Relaxed structures from a DFT study of a Mo vacancy in a stack of amorphous Al2O3 between Mo(110) electrodes

They can include metastable forms and reference structures, such as a clean host or a free molecule. Learned potentials proposed many of the starting structures, and made any amorphous part.

A periodic cell (Al66Mo79O99), relaxed in r2SCAN:
244
Lattice="10.3305 0 0 -0.961 10.8722 0 0.2817 -0.5914 27.2371" pbc="T T T"
Mo 8.787 4.255 0.047
Mo 5.859 7.694 0
Mo 3.237 8.276 0.046
Mo 8.352 9.614 0.04
Mo 1.307 0.802 0.059
Mo 8.977 1.484 0.092
Mo 3.683 2.882 0.111
Mo 6.136 5.018 0.125
Mo 0.866 6.218 0.11
Mo 8.596 6.911 0.099
Mo 5.497 10.607 0.079
Mo 7.825 0.569 2.233
Mo 5.152 1.25 2.217
Mo 2.53 1.894 2.206
Mo -0.091 2.582 2.242
Mo 7.567 3.244 2.24
Mo 4.931 3.967 2.219
Mo 2.301 4.603 2.225
Mo -0.308 5.246 2.248
Mo 4.673 6.665 2.24
Mo 2.053 7.292 2.234
Mo 7.077 8.707 2.172
Mo 4.427 9.401 2.202
Mo 1.805 10.041 2.2
Mo -0.817 10.722 2.249
Mo 7.351 6.005 2.251
Mo -0.584 7.997 2.256
Mo 8.536 7.006 4.439
Mo 5.668 10.398 4.433
Mo 3.972 0.217 4.456
Mo 1.338 0.864 4.474
Mo 9.018 1.562 4.468
Mo 6.389 2.254 4.461
Mo 3.721 2.925 4.456
Mo 1.106 3.581 4.452
Mo 8.788 4.277 4.491
Mo 6.141 4.963 4.47
Mo 3.504 5.638 4.477
Mo 0.851 6.317 4.478
Mo 5.892 7.688 4.466
Mo 3.246 8.375 4.475
Mo 0.636 9.02 4.465
Mo 8.309 9.716 4.472
Mo 5.204 1.209 6.639
Mo 0.174 -0.137 6.657
Mo 7.868 0.538 6.726
Mo 2.548 1.93 6.739
Mo -0.087 2.588 6.719
Mo 7.604 3.294 6.709
Mo 4.968 3.95 6.735
Mo 2.299 4.677 6.717
Mo -0.341 5.311 6.665
Mo 7.344 5.98 6.713
Mo 4.711 6.686 6.689
Mo 2.05 7.361 6.713
Mo 7.083 8.704 6.682
Mo 4.45 9.39 6.678
Mo 1.804 10.088 6.73
Mo -0.57 8.036 6.771
Mo 9.229 1.588 8.815
Mo 3.81 2.845 8.832
Mo 3.407 5.567 8.825
Mo 5.944 7.701 8.833
Mo 3.27 8.34 8.784
Mo 4.014 0.227 8.856
Mo 6.362 2.226 8.947
Mo 1.005 3.728 8.907
Mo 8.791 4.338 8.947
Mo 6.045 5.001 8.942
Mo 8.56 6.997 8.856
Al 8.321 9.726 8.88
Mo 5.687 10.504 8.933
Mo 0.698 9.12 8.958
Mo 1.387 0.877 9.069
Mo 0.764 6.347 9.178
O 7.198 3.709 10.146
O 2.708 3.92 10.246
O 9.799 3.129 10.292
O 4.264 7.87 10.714
O 4.082 -0.021 11.03
O 1.169 6.48 11.004
Al 8.057 0.224 11.079
O 1.723 1.36 11.073
Al 5.164 1.477 11.236
O 5.426 5.129 11.169
Al 4.448 9.609 11.218
O 0.83 9.274 11.34
Al 8.12 8.208 11.408
Al 5.128 6.721 11.69
Al 2.461 -0.057 11.815
Al 6.829 4.278 11.79
Al 2.463 3.088 11.856
O 8.407 1.701 12.004
Al 0.7 7.723 12.126
Al 9.518 3.138 12.209
O 8.496 4.719 12.169
O 6.753 7.311 12.153
O 7.915 9.884 12.193
O 4.016 2.296 12.267
O 0.86 3.49 12.562
O 9.318 7.467 12.611
O 6.048 0.856 12.745
O 3.891 9.451 12.917
O 6.303 3.368 13.198
O 3.051 4.163 13.315
Al 8.843 5.901 13.421
O 4.658 6.907 13.392
Al 7.446 1.919 13.539
O 2.787 0.087 13.575
O 1.678 7.679 13.643
Al 4.684 0.313 13.832
Al 4.584 3.432 13.861
Al 6.367 7.305 13.915
Al 3.425 8.102 13.894
O 8.9 2.937 14.028
Al 7.826 10.072 13.972
Al 1.462 4.277 14.12
O 0.014 5.559 14.24
O 7.442 6.036 14.545
O 6.74 8.831 14.521
O 7.823 0.551 14.675
O 9.405 10.41 14.845
O 4.472 1.948 14.925
Al 1.811 -0.177 15.038
Al 1.05 6.74 15.067
O 5.065 4.842 15.16
O 0.912 3.099 15.273
O 2.247 5.51 15.315
O 4.304 10.357 15.283
O 3.715 7.777 15.607
Al 9.472 3.232 15.698
Al 3.844 5.961 15.811
O 1.665 9.365 15.899
Al 6.896 -0.279 16.039
Al 6.645 5.114 16.076
O 2.021 1.125 16.19
O 7.822 3.744 16.302
Al 3.702 1.548 16.495
Al 9.782 -0.081 16.551
Al 3.459 9.411 16.614
O 0.406 7.085 16.678
O 7.433 9.772 16.745
O 9.692 1.698 16.866
Al 1.344 2.719 17.038
O 6.754 1.103 17.222
O 0.192 4.168 17.249
O 6.489 6.638 17.163
Al 0.808 8.678 17.382
O 4.216 0.23 17.52
O 3.913 5.985 17.53
O 5.142 9.416 17.478
O -0.317 10.03 17.532
O 3.143 2.848 17.614
O 5.822 4.183 17.632
Al 6.643 8.38 17.606
Al 6.896 2.812 17.666
Al 0.334 5.747 17.943
O 2.568 8.628 18.141
Al 5.699 0.228 18.587
Al 5.353 5.588 18.613
Al 9.487 1.902 18.659
Al 3.237 7.044 18.698
O 8.192 3.088 18.937
O 0.794 2.395 19.042
O 9.378 5.948 19.065
O 1.669 6.276 19.067
O 9.326 0.245 19.173
O 5.581 2.083 19.202
Al 4.039 2.998 19.159
O 0.315 8.462 19.161
O 7.292 8.444 19.255
Al -0.557 10.008 19.39
Al 8.316 4.751 19.625
O 4.816 7.169 19.567
Al 2.139 9.705 19.694
O 3.995 4.647 19.76
O 1.854 0.067 19.871
O 6.672 5.411 19.939
O 3.756 10.212 19.914
O 6.923 0.199 20.029
Al 7.388 10.003 20.319
Al 1.596 1.704 20.447
Al 0.865 7.241 20.413
Al 6.375 7.462 20.539
O 3.279 2.186 20.616
Al 6.556 1.819 20.842
O 1.81 8.694 21.08
O 9.052 9.791 21.103
O 9.025 4.541 21.305
Al 3.331 5.163 21.324
Al 4.774 10.047 21.347
O 6.259 9.043 21.397
O 8.13 1.936 21.535
O 5.723 3.309 21.531
O 2.116 6.369 21.596
O -0.361 7.399 21.699
O 0.607 2.085 21.937
Al 6.229 4.977 21.905
O 7.277 6.561 21.943
O 5.439 0.852 22.104
Al 9.338 2.96 22.093
O 4.722 5.915 22.095
Al 4.237 2.497 22.162
Al 8.955 6.102 22.154
O 3.008 3.859 22.497
Al 2.591 7.896 22.479
O 3.964 8.992 22.536
Al -0.405 9.078 22.536
O 1.426 -0.252 23.41
Al 0.736 1.36 23.631
O 1.222 8.318 23.708
O 8.45 8.917 23.652
O 9.289 3.519 23.778
O 6.172 4.705 23.752
O 4.424 2.219 23.935
Al 4.831 6.006 23.92
O 8.922 6.144 23.913
Al 5.532 0.742 24
O 5.817 10.266 23.976
O 9.358 0.991 24.088
O 3.384 7.177 24.107
O 5.918 7.42 24.07
Al 2.422 3.989 24.19
Al 7.664 7.373 24.192
Al 4.692 8.804 24.214
Al 7.547 10.324 24.259
O 1.205 5.333 24.404
O 6.744 1.981 24.739
O 1.543 2.54 24.674
Al 1.542 9.901 24.735
O 3.36 10.308 24.716
Al 5.48 3.432 24.847
O 3.928 4.696 24.909
Al 9.796 4.895 24.895
Al 8.497 2.396 24.969
Al 1.755 7.008 24.954
O 7.818 7.505 25.994
O 7.55 10.218 26.03
O 4.989 8.524 26.056
Mo 4.191 -0.289 27.105
Mo 1.33 2.877 27.088
Mo 3.798 5.047 27.142
Mo 6.602 1.769 27.191
Mo 0.914 8.447 27.233

A periodic cell (Al66Mo79O99), relaxed in r2SCAN:
244
Lattice="10.3305 0 0 -0.961 10.8722 0 0.2817 -0.5914 27.2371" pbc="T T T"
Mo 1.252 0.777 0.025
Mo 8.735 4.227 0.022
Mo 5.449 10.589 0.045
Mo 8.93 1.46 0.06
Mo 3.633 2.853 0.07
Mo 6.093 4.998 0.095
Mo 0.817 6.19 0.052
Mo 8.537 6.893 0.054
Mo 7.017 8.681 2.13
Mo 7.764 0.542 2.191
Mo 5.092 1.226 2.181
Mo 2.472 1.87 2.161
Mo -0.153 2.555 2.204
Mo 7.509 3.218 2.204
Mo 4.874 3.936 2.181
Mo 2.242 4.576 2.181
Mo -0.368 5.22 2.196
Mo 7.289 5.981 2.211
Mo 4.614 6.64 2.198
Mo 1.992 7.268 2.182
Mo -0.642 7.963 2.194
Mo 4.367 9.377 2.152
Mo 1.752 10.014 2.15
Mo -0.875 10.691 2.196
Mo 3.912 0.189 4.406
Mo 1.278 0.836 4.417
Mo 8.952 1.54 4.426
Mo 6.322 2.226 4.422
Mo 3.658 2.895 4.416
Mo 1.042 3.554 4.399
Mo 8.718 4.255 4.444
Mo 6.074 4.93 4.425
Mo 3.444 5.608 4.421
Mo 0.788 6.287 4.421
Mo 8.471 6.975 4.392
Mo 5.827 7.664 4.418
Mo 3.19 8.341 4.42
Mo 0.566 8.992 4.403
Mo 8.238 9.689 4.418
Mo 5.598 10.379 4.392
Mo 0.102 -0.137 6.59
Mo 5.133 1.19 6.618
Mo -0.394 5.267 6.615
Mo 4.655 6.657 6.644
Mo 1.991 7.317 6.638
Mo 7.005 8.694 6.618
Mo 4.381 9.36 6.636
Mo 7.781 0.524 6.683
Mo 2.476 1.908 6.678
Mo -0.161 2.571 6.653
Mo 7.528 3.27 6.689
Mo 4.896 3.923 6.71
Mo 2.229 4.647 6.652
Mo 7.288 5.959 6.672
Mo -0.643 7.986 6.692
Mo 1.746 10.045 6.654
Mo 3.32 5.595 8.749
Mo 8.45 6.939 8.732
Mo 3.205 8.313 8.75
Mo 0.562 9.034 8.741
Mo 3.92 0.193 8.799
Mo 9.151 1.604 8.775
Mo 3.686 2.81 8.813
Mo 5.835 7.642 8.783
Al 8.218 9.718 8.791
Mo 1.276 0.797 8.925
Mo 6.31 2.258 8.949
Mo 0.944 3.701 8.87
Mo 8.71 4.295 8.916
Mo 5.626 10.525 8.888
Mo 5.948 4.983 8.955
Mo 0.693 6.356 9.139
O 7.149 3.838 10.202
O 2.638 4.071 10.194
O 9.805 3.13 10.277
O 4.428 7.891 10.695
O 4.029 -0.199 10.957
Al 7.916 0.411 11.034
O 1.153 0.891 11.036
O 5.157 4.988 11.049
O 0.802 6.789 10.965
Al 4.99 1.475 11.139
Al -0.754 10.234 11.052
Al 4.507 9.606 11.251
Al 5.129 6.601 11.645
O 3.411 1.97 11.813
Al 6.881 4.641 11.841
Al 2.571 0.283 11.937
O 8.246 1.911 11.925
Al 2.598 3.492 11.876
O 0.611 9.492 11.931
O 6.863 6.501 12.133
O 8.165 10.354 12.113
Al 9.577 3.178 12.217
O 8.656 4.734 12.252
Al 0.703 7.806 12.384
O 0.98 3.629 12.578
O 5.838 1.14 12.717
O 4.03 9.533 12.973
O 6.322 3.597 13.259
O 4.775 6.964 13.338
O 3.289 4.091 13.403
Al 7.429 2.067 13.512
O -0.491 7.268 13.573
O 1.948 7.572 13.608
O 2.931 0.213 13.698
Al 8.922 5.748 13.668
Al 6.542 7.192 13.758
Al 4.766 0.339 13.899
Al 3.59 8.132 13.92
Al 7.914 10.183 13.881
O 8.999 2.865 14.028
O 6.965 8.781 14.069
Al 4.809 3.673 14.223
Al 1.624 4.197 14.252
O 7.744 0.574 14.562
O -0.088 5.104 14.661
O 7.501 6.041 14.71
O 9.462 10.508 14.828
Al 0.853 6.716 14.909
O 4.592 2.082 15.041
Al 1.876 -0.16 15.074
O 1.1 2.959 15.308
O 5.099 5.028 15.348
O 2.263 5.595 15.27
O 4.373 10.422 15.347
Al 9.643 3.461 15.625
O 3.881 7.864 15.637
Al 3.805 6.103 15.95
O 1.705 9.346 15.875
Al 6.941 -0.134 16.063
Al 6.739 5.252 16.209
O 2.103 1.042 16.322
O 7.921 3.84 16.304
Al 9.834 -0.077 16.527
Al 3.757 1.583 16.554
O 0.409 7.053 16.633
Al 3.519 9.436 16.645
O 7.44 9.776 16.598
O 9.774 1.682 16.888
Al 1.358 2.606 17.093
O 0.257 4.114 17.24
O 6.839 1.193 17.258
O 6.574 6.719 17.303
Al 0.835 8.636 17.337
O -0.327 9.967 17.532
O 4.282 0.261 17.554
Al 7.022 2.908 17.636
Al 6.685 8.464 17.648
O 5.206 9.507 17.561
O 3.176 2.868 17.658
O 5.933 4.266 17.695
O 3.952 6.128 17.657
Al 0.422 5.709 17.88
O 2.6 8.648 18.088
Al 5.744 0.279 18.624
Al 9.528 1.883 18.653
Al 5.386 5.647 18.689
O 8.279 3.121 18.946
Al 3.248 7.145 18.912
O 1.731 6.189 19.002
O 0.852 2.312 19.059
O 9.552 5.92 19.148
O 0.331 8.413 19.148
O 9.359 0.233 19.187
O 5.6 2.11 19.249
Al 4.052 2.995 19.204
O 7.36 8.522 19.297
Al -0.554 9.938 19.394
Al 2.206 9.653 19.618
Al 8.391 4.765 19.659
O 4.907 7.2 19.675
O 4.03 4.642 19.81
O 3.766 10.276 19.933
O 1.884 -0.06 19.986
O 6.745 5.415 20.016
O 6.944 0.235 20.061
Al 0.803 7.058 20.29
Al 7.411 10.073 20.367
Al 1.618 1.619 20.479
O 3.283 2.154 20.639
Al 6.444 7.538 20.585
O 2.27 8.22 20.638
Al 6.551 1.846 20.866
O 9.057 9.811 21.139
O 9.076 4.563 21.337
Al 3.267 5.062 21.358
O 6.283 9.101 21.448
Al 4.762 10.056 21.366
O 8.131 1.97 21.541
O 5.707 3.309 21.588
O -0.346 7.44 21.633
O 1.949 6.147 21.674
O 0.607 2.051 21.948
Al 6.199 4.996 21.905
O 7.293 6.607 22.021
O 5.428 0.853 22.135
Al 9.361 2.967 22.091
O 4.644 5.883 22.118
Al 4.235 2.45 22.195
Al 9.003 6.129 22.158
Al 2.63 7.741 22.352
O 2.986 3.769 22.54
O 3.904 8.977 22.509
Al -0.454 9.063 22.565
O 1.391 -0.273 23.422
O 1.22 8.311 23.516
Al 0.703 1.334 23.639
O 8.406 8.886 23.645
O 9.288 3.495 23.782
O 6.16 4.726 23.766
Al 4.781 5.987 23.933
O 8.949 6.151 23.909
Al 5.507 0.725 24.026
O 4.402 2.191 23.978
O 5.846 7.416 24.05
O 5.769 10.242 23.978
O 9.323 0.956 24.077
O 3.328 7.147 24.076
Al 7.596 7.32 24.108
Al 2.394 3.953 24.217
Al 4.624 8.79 24.189
Al 7.5 10.292 24.239
O 1.18 5.301 24.447
O 6.729 1.968 24.726
O 1.502 2.507 24.702
Al 1.523 9.834 24.688
O 3.321 10.28 24.702
Al 5.473 3.424 24.839
O 3.902 4.672 24.911
Al 9.762 4.874 24.895
Al 1.677 7.025 24.866
Al 8.478 2.368 24.95
O 7.751 7.465 25.936
O 4.931 8.5 26.033
O 7.501 10.196 26.007
Mo 1.277 2.847 27.044
Mo 4.145 -0.313 27.074
Mo 3.75 5.03 27.116
Mo 6.556 1.752 27.157
Mo 6.094 7.077 27.193
Mo 3.462 7.65 27.233
Mo 0.866 8.425 27.151
Mo 8.588 8.983 27.221

A periodic cell (Al66Mo79O99), relaxed in r2SCAN:
244
Lattice="10.3305 0 0 -0.961 10.8722 0 0.2817 -0.5914 27.2371" pbc="T T T"
Mo 1.241 0.762 0.026
Mo 8.721 4.218 0.029
Mo 3.176 8.249 0.012
Mo 5.437 10.566 0.041
Mo 8.915 1.437 0.067
Mo 3.623 2.847 0.069
Mo 6.068 4.984 0.096
Mo 0.808 6.176 0.053
Mo 8.522 6.872 0.061
Mo 6.997 8.664 2.131
Mo 7.746 0.515 2.186
Mo 5.075 1.192 2.182
Mo 2.455 1.844 2.16
Mo -0.162 2.524 2.2
Mo 7.488 3.194 2.203
Mo 4.854 3.905 2.171
Mo 2.229 4.552 2.179
Mo -0.382 5.194 2.19
Mo 7.271 5.959 2.211
Mo 4.601 6.615 2.203
Mo 1.971 7.251 2.175
Mo -0.659 7.946 2.202
Mo 4.355 9.342 2.157
Mo 1.739 9.993 2.154
Mo -0.89 10.664 2.204
Mo 3.883 0.149 4.393
Mo 1.253 0.79 4.435
Mo 8.931 1.5 4.417
Mo 6.294 2.181 4.412
Mo 3.639 2.852 4.41
Mo 1.017 3.512 4.391
Mo 8.698 4.214 4.416
Mo 6.048 4.899 4.429
Mo 3.416 5.569 4.407
Mo 0.774 6.247 4.399
Mo 8.441 6.95 4.371
Mo 5.806 7.641 4.418
Mo 3.167 8.308 4.425
Mo 0.545 8.952 4.41
Mo 8.2 9.662 4.426
Mo 5.573 10.337 4.396
Mo 5.114 1.132 6.611
Mo 7.516 3.224 6.645
Mo 2.214 4.581 6.619
Mo 9.907 5.229 6.568
Mo 7.224 5.909 6.599
Mo 4.617 6.634 6.64
Mo 1.962 7.265 6.648
Mo 9.656 7.985 6.615
Mo 4.366 9.319 6.63
Mo 9.417 10.67 6.622
Mo 7.768 0.481 6.674
Mo 2.459 1.841 6.671
Mo 10.15 2.523 6.657
Mo 4.867 3.871 6.676
Mo 6.992 8.657 6.664
Mo 1.731 9.975 6.679
Mo 8.439 6.896 8.635
Mo 9.104 1.42 8.703
Mo 3.302 5.456 8.734
Mo 5.729 7.554 8.749
Mo 3.871 0.076 8.793
Mo 3.676 2.743 8.79
Mo 0.952 3.721 8.836
Mo 8.744 4.275 8.818
Mo 0.47 9.028 8.764
Mo 1.249 0.706 8.944
Mo 6.205 2.078 8.921
Mo 5.946 4.914 8.873
Mo 0.625 6.331 8.924
Mo 3.063 8.133 8.867
Mo 5.628 10.443 8.925
O 7.17 3.633 9.972
O 9.794 3.096 10.211
O 2.677 4 10.23
O 1.351 7.707 10.417
O 4.404 7.681 10.698
Al 4.826 1.357 11.044
Al 9.386 10.367 11.019
O 2.913 10.575 11.005
O 1.078 0.984 11.082
Al 4.383 9.457 11.09
O 5.459 4.887 11.216
Al 8.512 6.532 11.156
Al 7.498 0.583 11.286
Al 5.381 6.549 11.62
Al 6.829 3.856 11.702
O 3.39 1.915 11.948
Al 2.593 3.444 11.895
Al 2.447 0.27 11.985
Al 9.633 3.276 11.973
O 8.457 4.784 12.02
O 7.039 7.068 12.02
O 8.09 2.234 12.066
Al 0.755 7.919 12.104
O 8.952 -0.241 12.154
O 0.337 9.63 12.157
O 5.911 0.876 12.503
O 9.664 6.924 12.498
O 0.946 3.7 12.551
O 4.05 9.335 12.878
O 4.968 6.879 13.339
O 6.281 3.457 13.391
O 3.263 4.142 13.405
O 1.873 7.559 13.525
Al 9.019 5.479 13.635
O 3.024 0.127 13.711
Al 4.85 0.071 13.705
Al 7.619 2.349 13.82
Al 6.716 7.332 13.756
Al 3.636 7.934 13.803
Al 7.959 10.325 13.9
O 9.03 3.446 14.078
O 7.052 8.92 14.221
Al 4.766 3.733 14.296
Al 1.632 4.316 14.257
O 0.203 5.507 14.498
O 7.878 0.798 14.648
O 7.636 6.044 14.592
O 10.465 -0.272 14.848
Al 1.93 -0.153 15.061
Al 1.232 6.821 15.09
O 4.598 2.231 15.161
O 1.054 3.091 15.329
O 4.463 10.453 15.272
O 5.203 5.093 15.363
O 2.464 5.589 15.393
O 3.845 7.875 15.565
Al 9.642 3.439 15.838
O 1.699 9.319 15.864
Al 6.979 -0.053 16.078
Al 3.982 6.155 16.054
Al 6.823 5.338 16.201
O 2.1 1.101 16.279
O 7.902 3.822 16.329
Al 3.765 1.625 16.55
Al 9.91 -0.004 16.559
Al 3.568 9.462 16.596
O 0.496 7.097 16.692
O 7.49 9.925 16.651
O 9.802 1.769 16.898
Al 1.401 2.659 17.123
O 6.74 6.899 17.064
O 6.831 1.252 17.271
O 0.254 4.181 17.28
Al 0.881 8.687 17.391
O 4.302 0.275 17.501
O 5.235 9.544 17.516
Al 6.758 8.546 17.615
O -0.275 10.016 17.57
O 3.165 2.881 17.697
Al 6.935 2.957 17.731
O 5.989 4.421 17.713
O 4.049 6.242 17.753
Al 0.435 5.769 17.939
O 2.642 8.698 18.082
Al 5.755 0.31 18.603
Al 9.535 1.938 18.689
O 8.293 3.161 18.941
Al 5.316 5.571 18.884
O 1.763 6.217 19.02
Al 3.274 7.231 19.009
O 0.873 2.346 19.07
O 9.397 0.286 19.19
O 5.6 2.2 19.204
O 9.538 5.962 19.171
O 0.383 8.451 19.189
Al 3.999 2.974 19.262
O 7.364 8.602 19.301
Al -0.542 9.959 19.436
Al 2.222 9.676 19.635
Al 8.401 4.777 19.704
O 3.976 4.631 19.845
O 4.966 7.198 19.769
O 3.781 10.325 19.924
O 1.9 -0.043 20.016
O 6.951 0.323 20.018
O 6.724 5.267 20.066
Al 0.83 7.064 20.328
Al 7.419 10.175 20.374
Al 1.597 1.629 20.518
Al 6.468 7.668 20.632
O 2.379 8.192 20.592
O 3.273 2.135 20.674
Al 6.531 1.889 20.889
O 9.058 9.855 21.149
O 9.125 4.601 21.357
Al 3.228 5.055 21.418
Al 4.743 10.105 21.395
O 8.13 2.035 21.505
O 6.3 9.224 21.461
O 5.651 3.316 21.606
O -0.345 7.485 21.625
O 1.922 6.167 21.68
Al 6.18 5.008 21.913
O 7.29 6.649 21.944
O 0.586 2.059 21.96
O 5.426 0.878 22.146
Al 9.357 3.002 22.126
O 4.611 5.874 22.139
Al 4.21 2.452 22.249
Al 8.993 6.178 22.156
Al 2.649 7.746 22.375
O 3.915 8.986 22.496
O 2.936 3.753 22.567
Al -0.447 9.094 22.59
O 1.385 -0.261 23.428
O 1.228 8.331 23.488
O 8.4 8.903 23.645
Al 0.687 1.337 23.664
O 9.267 3.516 23.805
O 6.167 4.743 23.755
O 8.921 6.174 23.897
O 4.39 2.196 24.012
Al 4.787 6.002 23.954
O 5.856 7.436 24.006
O 5.758 10.255 23.981
Al 5.498 0.733 24.08
O 9.3 0.971 24.057
O 3.327 7.163 24.071
Al 7.6 7.353 24.161
Al 4.618 8.803 24.2
Al 7.488 10.307 24.247
Al 2.371 3.964 24.268
O 1.162 5.323 24.435
O 6.728 1.984 24.707
O 1.48 2.51 24.711
Al 1.514 9.838 24.721
O 3.317 10.267 24.688
Al 5.484 3.443 24.858
O 3.901 4.686 24.898
Al 9.742 4.902 24.913
Al 1.671 7.041 24.885
Al 8.47 2.377 24.978
O 7.738 7.461 25.954
O 4.931 8.474 26.018
O 7.498 10.177 26.003
Mo 4.128 -0.335 27.099
Mo 1.259 2.83 27.054
Mo 3.735 5.003 27.117
Mo 0.852 8.409 27.14
Mo 6.547 1.726 27.16
Mo 6.077 7.057 27.203
Mo 8.578 8.971 27.233
